Relaxed structures: Pm-3n V3Ge(110) on Pm-3m NdHg(110)

2 cells of V3Ge(110) on 3 of NdHg(110), with [1-10] along [1-11]; the film is strained by −1.6% and −1.6% in the plane and +1.5% along its normal. The learned potential PET-MAD placed the film on the substrate, for up to three pairs of terminations. DFT then relaxed up to 6 Å on each side of the interface, with the rest of the substrate held and the rest of the film rigid, and the same atoms of each slab alone.

The interface (16 Ge, 15 Hg, 15 Nd and 48 V atoms), relaxed in r2SCAN+rVV10:
94
Lattice="3.8 5.3741 0 -7.6001 5.3741 0 0 0 40.32" pbc="T T F"
Nd -3.804 5.356 7.288
Nd -0.004 5.356 7.288
Nd -3.804 10.73 7.288
Hg -1.904 2.67 7.532
Hg -5.704 8.044 7.532
Hg -1.904 8.044 7.532
Hg -5.691 5.372 9.984
Hg -1.891 5.372 9.984
Hg 1.909 5.372 9.984
Nd 0.001 2.682 10.268
Nd -3.799 8.056 10.268
Nd 0.001 8.056 10.268
Nd 0 0 12.993
Hg -1.9 2.687 12.993
Hg 1.9 2.687 12.993
Nd -3.8 5.374 12.993
Nd 0 5.374 12.993
Hg -1.9 8.061 12.993
Hg -5.653 5.399 15.517
Nd 0.053 2.804 15.634
Hg 1.891 5.609 15.643
Hg -2.087 5.159 15.669
Nd -3.888 8.113 15.804
Nd -0.442 7.936 15.895
Hg -1.977 2.561 17.919
Nd -7.05 6.006 18.289
Nd 0.18 5.284 18.513
Hg -5.283 8.459 18.518
Nd -3.422 5.221 18.585
Hg -2.374 8.316 18.957
V -1.289 2.488 20.452
V 2.986 4.93 20.452
V -0.242 7.567 20.467
V -5.23 5.129 20.595
V -4.545 7.569 21.215
V 1.076 3.464 21.304
V -0.745 4.965 21.423
V -2.639 6.314 21.363
V -3.19 3.64 21.91
V 0.583 0.865 21.966
V 1.583 6.302 21.954
V -2.21 8.998 21.962
Ge -0.818 2.893 22.973
Ge 2.987 4.247 22.951
Ge -4.59 5.637 23.004
Ge -0.747 7.013 22.98
V 1.565 2.241 23.784
V 0.621 4.931 23.8
V -2.202 4.952 23.776
V -3.146 7.655 23.754
V -0.792 0.899 24.622
V -2.684 2.255 24.64
V -4.59 3.604 24.641
V -6.51 4.934 24.621
V 2.542 3.596 25.447
V -1.26 6.292 25.447
V -0.314 3.584 25.454
V -4.115 6.279 25.463
Ge 1.111 1.578 26.312
Ge -2.689 4.265 26.312
Ge 1.11 5.61 26.311
Ge -2.69 8.297 26.311
V -1.259 2.256 27.177
V -5.059 4.943 27.177
V 3.48 4.933 27.179
V -0.32 7.62 27.179
V 1.113 3.593 28.002
V -0.79 4.94 28.001
V -2.687 6.28 28.002
V -4.59 7.627 28.001
V 0.641 0.914 28.838
V -3.159 3.601 28.838
V 1.583 6.276 28.838
V -2.217 8.963 28.838
Ge -0.796 2.913 29.679
Ge 3.019 4.276 29.68
Ge -4.596 5.6 29.679
Ge -0.781 6.963 29.68
V 1.628 2.312 30.538
V 0.595 4.878 30.535
V -2.172 4.999 30.538
V -3.205 7.565 30.535
V -0.787 0.907 31.354
V -2.689 2.253 31.357
V -4.587 3.594 31.354
V -6.489 4.94 31.357
V -0.367 3.519 32.24
V 2.592 3.674 32.239
V -4.167 6.207 32.24
V -1.208 6.361 32.239
Ge 1.13 1.605 32.937
Ge -2.67 4.292 32.937
Ge 1.094 5.583 32.936
Ge -2.706 8.27 32.936

The strained slab of Pm-3n V3Ge(110) alone (16 Ge and 48 V atoms), relaxed in r2SCAN+rVV10:
64
Lattice="3.8 5.3741 0 -7.6001 5.3741 0 0 0 25.6" pbc="T T F"
V -1.147 2.412 6.585
V 3.38 4.784 6.586
V -4.947 5.099 6.585
V -0.42 7.471 6.586
V 1.118 3.596 7.427
V -0.781 4.941 7.431
V -2.682 6.283 7.427
V -4.582 7.628 7.431
V 0.618 0.875 7.954
V -3.182 3.562 7.954
V 1.617 6.32 7.954
V -2.183 9.007 7.954
Ge -0.797 2.904 9.054
Ge 3.032 4.291 9.055
Ge -4.597 5.591 9.054
Ge -0.768 6.978 9.055
V 1.603 2.269 9.87
V 0.631 4.926 9.87
V -2.197 4.956 9.87
V -3.169 7.613 9.87
V -0.782 0.911 10.7
V -2.682 2.254 10.7
V -4.582 3.598 10.7
V -6.482 4.941 10.7
V -0.309 3.594 11.519
V 2.545 3.6 11.52
V -4.109 6.281 11.519
V -1.255 6.287 11.52
Ge 1.118 1.581 12.385
Ge -2.682 4.268 12.385
Ge 1.117 5.614 12.384
Ge -2.683 8.3 12.384
V -1.252 2.259 13.251
V -5.052 4.946 13.251
V 3.487 4.936 13.252
V -0.313 7.623 13.252
V 1.12 3.597 14.075
V -0.782 4.943 14.074
V -2.68 6.284 14.075
V -4.582 7.63 14.074
V 0.648 0.917 14.912
V -3.152 3.604 14.912
V 1.59 6.279 14.911
V -2.21 8.966 14.911
Ge -0.789 2.916 15.752
Ge 3.026 4.28 15.753
Ge -4.589 5.603 15.752
Ge -0.774 6.967 15.753
V 1.635 2.315 16.612
V 0.602 4.882 16.609
V -2.165 5.002 16.612
V -3.198 7.569 16.609
V -0.779 0.911 17.428
V -2.682 2.256 17.431
V -4.58 3.598 17.428
V -6.482 4.943 17.431
V -0.36 3.523 18.313
V 2.6 3.678 18.313
V -4.16 6.21 18.313
V -1.2 6.364 18.313
Ge 1.137 1.608 19.011
Ge -2.663 4.295 19.011
Ge 1.101 5.586 19.009
Ge -2.699 8.273 19.009

The interface (16 Ge, 15 Hg, 15 Nd and 48 V atoms), relaxed in r2SCAN+rVV10:
94
Lattice="3.8 5.3741 0 -7.6001 5.3741 0 0 0 40.32" pbc="T T F"
Nd -3.804 5.356 6.908
Nd -0.004 5.356 6.908
Nd -3.804 10.73 6.908
Hg -1.904 2.67 7.153
Hg -5.704 8.044 7.153
Hg -1.904 8.044 7.153
Hg -5.691 5.372 9.604
Hg -1.891 5.372 9.604
Hg 1.909 5.372 9.604
Nd 0.001 2.682 9.888
Nd -3.799 8.056 9.888
Nd 0.001 8.056 9.888
Nd 0 0 12.613
Hg -1.9 2.687 12.613
Hg 1.9 2.687 12.613
Nd -3.8 5.374 12.613
Nd 0 5.374 12.613
Hg -1.9 8.061 12.613
Nd -3.788 2.907 15.123
Hg 1.849 5.402 15.216
Nd -3.965 8.149 15.197
Hg -5.858 5.526 15.288
Hg -1.778 5.551 15.267
Nd -0.305 2.736 15.992
Hg -1.929 7.984 17.509
Nd -3.471 5.099 17.925
Hg -5.368 7.748 17.923
Nd 0.521 5.984 18.024
Nd -7.185 5.141 18.412
Hg -1.44 2.843 19.196
Ge 1.917 4.153 19.925
Ge -1.805 6.811 19.885
V -4.085 7.668 20.572
V 0.776 1.852 20.652
V -0.311 4.937 20.715
V -3.119 4.717 20.774
V 2.01 6.242 21.461
V 0.1 7.487 21.47
V -1.818 8.887 21.497
V -3.745 10.166 21.565
V -5.099 6.166 22.145
V -1.308 3.495 22.22
V 1.465 3.417 22.273
V -2.308 6.1 22.283
Ge 0.107 1.442 23.182
Ge -3.718 4.12 23.202
Ge 0.117 5.485 23.186
Ge -3.723 8.138 23.154
V -2.269 2.131 23.992
V -6.091 4.784 23.991
V 2.494 4.804 24.002
V -1.33 7.48 23.998
V 0.088 3.453 24.835
V -1.812 4.796 24.844
V -3.717 6.153 24.842
V -5.611 7.488 24.835
V -0.392 0.775 25.669
V -4.192 3.462 25.669
V 0.549 6.135 25.667
V -3.251 8.822 25.667
Ge -1.821 2.785 26.533
Ge 1.979 4.127 26.534
Ge -5.621 5.472 26.533
Ge -1.821 6.814 26.534
V 0.548 2.107 27.401
V -3.252 4.794 27.401
V -0.391 4.804 27.4
V -4.191 7.491 27.4
V 1.977 6.146 28.212
V 0.084 7.486 28.211
V -1.823 8.832 28.212
V -3.716 10.173 28.211
V -1.345 3.457 29.059
V 1.523 3.482 29.088
V -5.145 6.144 29.059
V -2.277 6.169 29.088
Ge 0.073 1.432 29.871
Ge -3.727 4.119 29.871
Ge 0.081 5.474 29.872
Ge -3.719 8.161 29.872
V -2.342 2.049 30.788
V -6.142 4.736 30.788
V 2.479 4.835 30.909
V -1.321 7.522 30.909
V 0.061 3.454 31.526
V -1.816 4.779 31.526
V -3.739 6.141 31.526
V -5.616 7.466 31.526
V -0.285 0.928 32.412
V -4.085 3.615 32.412
V 0.528 6.113 32.378
V -3.273 8.8 32.378
Ge -1.825 2.779 33.201
Ge -5.625 5.466 33.201

The strained slab of Pm-3n V3Ge(110) alone (16 Ge and 48 V atoms), relaxed in r2SCAN+rVV10:
64
Lattice="3.8 5.3741 0 -7.6001 5.3741 0 0 0 26.88" pbc="T T F"
Ge 2.055 4.282 6.74
Ge -1.745 6.969 6.741
V -0.194 5.131 7.528
V -3.994 7.819 7.528
V 0.591 2.215 7.606
V -3.21 4.903 7.606
V 1.995 6.259 8.444
V 0.141 7.571 8.444
V -1.804 8.946 8.444
V -3.66 10.258 8.444
V -1.28 3.595 9.049
V -5.08 6.282 9.049
V 1.504 3.501 9.148
V -2.296 6.188 9.148
Ge 0.117 1.54 10.091
Ge -3.683 4.227 10.091
Ge 0.1 5.547 10.085
Ge -3.7 8.234 10.085
V -2.269 2.196 10.893
V -6.069 4.883 10.892
V 2.492 4.899 10.923
V -1.308 7.585 10.923
V 0.1 3.54 11.745
V -1.791 4.878 11.745
V -3.7 6.228 11.745
V -5.591 7.565 11.745
V -0.37 0.851 12.574
V -4.17 3.538 12.574
V 0.572 6.212 12.573
V -3.228 8.899 12.573
Ge -1.799 2.861 13.439
Ge 2.001 4.203 13.44
Ge -5.599 5.548 13.439
Ge -1.799 6.89 13.44
V 0.57 2.184 14.307
V -3.23 4.871 14.307
V -0.369 4.881 14.305
V -4.169 7.568 14.305
V 1.999 6.222 15.117
V 0.106 7.562 15.117
V -1.801 8.909 15.117
V -3.694 10.249 15.117
V -1.323 3.533 15.965
V 1.545 3.558 15.993
V -5.123 6.22 15.965
V -2.255 6.245 15.993
Ge 0.095 1.509 16.777
Ge -3.705 4.196 16.777
Ge 0.103 5.55 16.778
Ge -3.697 8.237 16.778
V -2.32 2.125 17.694
V -6.12 4.812 17.694
V 2.501 4.911 17.814
V -1.299 7.598 17.814
V 0.083 3.53 18.432
V -1.794 4.855 18.431
V -3.717 6.217 18.432
V -5.594 7.542 18.431
V -0.263 1.004 19.318
V -4.063 3.691 19.318
V 0.55 6.189 19.283
V -3.251 8.876 19.283
Ge -1.802 2.855 20.107
Ge -5.602 5.542 20.107

The interface (16 Ge, 15 Hg, 15 Nd and 48 V atoms), relaxed in r2SCAN+rVV10:
94
Lattice="3.8 5.3741 0 -7.6001 5.3741 0 0 0 40.32" pbc="T T F"
Nd -3.804 5.356 7.156
Nd -0.004 5.356 7.156
Nd -3.804 10.73 7.156
Hg -1.904 2.67 7.401
Hg -5.704 8.044 7.401
Hg -1.904 8.044 7.401
Hg -5.691 5.372 9.852
Hg -1.891 5.372 9.852
Hg 1.909 5.372 9.852
Nd 0.001 2.682 10.136
Nd -3.799 8.056 10.136
Nd 0.001 8.056 10.136
Nd 0 0 12.861
Hg -1.9 2.687 12.861
Hg 1.9 2.687 12.861
Nd -3.8 5.374 12.861
Nd 0 5.374 12.861
Hg -1.9 8.061 12.861
Hg -1.865 5.433 15.485
Hg 1.869 5.354 15.496
Nd -3.8 8.075 15.511
Nd -0.071 2.6 15.627
Nd -3.732 2.811 15.629
Hg -5.704 5.391 15.603
Hg 2.034 2.924 18.019
Hg -2.037 7.89 18.029
Nd -0.005 5.404 18.207
Hg -1.915 2.726 18.421
Nd -4.017 5.226 18.661
Nd -7.405 5.601 18.663
Ge -5.632 7.346 20.528
Ge -1.996 8.879 20.528
Ge -1.788 4.771 20.572
Ge 1.765 6.081 20.573
V 0.44 3.866 21.27
V -3.294 6.689 21.304
V -0.464 6.987 21.267
V -4.333 9.536 21.305
V -0.033 1.389 22.136
V -3.792 4.091 22.135
V -1.913 2.74 22.214
V -5.712 5.426 22.17
V -5.215 8.149 22.929
V -2.411 8.078 22.93
V 1.359 5.377 22.981
V -1.385 5.478 22.979
Ge -0.012 3.399 23.845
Ge -3.805 6.095 23.84
Ge -0.014 7.456 23.844
Ge -3.821 10.133 23.84
V -1.439 1.401 24.668
V -5.24 4.092 24.672
V -2.387 4.079 24.668
V -6.186 6.762 24.672
V 1.886 4.083 25.503
V -0.013 5.428 25.506
V -1.911 6.772 25.503
V -3.812 8.114 25.509
V -3.342 2.733 26.35
V -7.142 5.42 26.35
V -0.484 2.747 26.351
V -4.284 5.434 26.351
Ge -1.913 4.757 27.216
Ge 1.888 6.099 27.217
Ge -5.713 7.444 27.216
Ge -1.912 8.786 27.217
V 0.462 4.084 28.053
V -3.338 6.771 28.053
V -0.487 6.771 28.052
V -4.287 9.458 28.052
V -0.012 1.397 28.878
V -1.912 2.74 28.878
V -3.812 4.085 28.878
V -5.712 5.427 28.878
V -1.447 5.413 29.752
V 1.423 5.442 29.752
V -5.247 8.1 29.752
V -2.377 8.129 29.752
Ge -0.018 3.401 30.521
Ge -3.818 6.088 30.521
Ge -0.006 7.452 30.52
Ge -3.807 10.139 30.52
V -1.406 1.443 31.567
V -2.419 4.039 31.568
V -5.207 4.13 31.567
V -6.219 6.726 31.568
V 1.888 4.085 32.164
V -0.016 5.426 32.161
V -1.912 6.771 32.164
V -3.816 8.113 32.161
V -3.406 2.645 33.01
V -0.416 2.829 33.01
V -7.206 5.332 33.01
V -4.216 5.516 33.01

The strained slab of Pm-3n V3Ge(110) alone (16 Ge and 48 V atoms), relaxed in r2SCAN+rVV10:
64
Lattice="3.8 5.3741 0 -7.6001 5.3741 0 0 0 25.6" pbc="T T F"
Ge -1.852 4.842 6.582
Ge 1.838 6.03 6.581
Ge -5.652 7.529 6.582
Ge -1.962 8.717 6.581
V 0.401 3.998 7.266
V -3.399 6.684 7.266
V -0.415 6.874 7.266
V -4.215 9.561 7.266
V -0.007 1.406 8.094
V -1.907 2.749 8.093
V -3.807 4.093 8.094
V -5.707 5.436 8.093
V 1.37 5.369 8.995
V -1.385 5.503 8.995
V -2.43 8.056 8.995
V -5.185 8.19 8.995
Ge -0.02 3.403 9.834
Ge -3.82 6.09 9.834
Ge 0.005 7.469 9.834
Ge -3.795 10.156 9.834
V -1.43 1.408 10.677
V -5.23 4.095 10.677
V -2.384 4.09 10.677
V -6.184 6.777 10.677
V 1.893 4.093 11.504
V -0.007 5.437 11.504
V -1.907 6.78 11.504
V -3.807 8.124 11.504
V -3.337 2.742 12.351
V -0.478 2.756 12.352
V -7.137 5.429 12.351
V -4.278 5.443 12.352
Ge -1.908 4.766 13.217
Ge 1.893 6.108 13.218
Ge -5.708 7.453 13.217
Ge -1.907 8.795 13.218
V 0.467 4.093 14.054
V -3.333 6.78 14.054
V -0.482 6.78 14.053
V -4.282 9.467 14.053
V -0.007 1.407 14.879
V -1.907 2.749 14.88
V -3.807 4.094 14.879
V -5.707 5.436 14.88
V -1.441 5.422 15.754
V 1.428 5.451 15.753
V -5.241 8.109 15.754
V -2.372 8.138 15.753
Ge -0.013 3.41 16.523
Ge -3.813 6.097 16.523
Ge -0.001 7.461 16.521
Ge -3.801 10.148 16.521
V -1.401 1.452 17.568
V -2.414 4.048 17.57
V -5.201 4.139 17.568
V -6.214 6.735 17.57
V 1.894 4.093 18.165
V -0.01 5.435 18.162
V -1.906 6.78 18.165
V -3.81 8.122 18.162
V -3.401 2.654 19.011
V -0.41 2.838 19.011
V -7.201 5.341 19.011
V -4.21 5.525 19.011
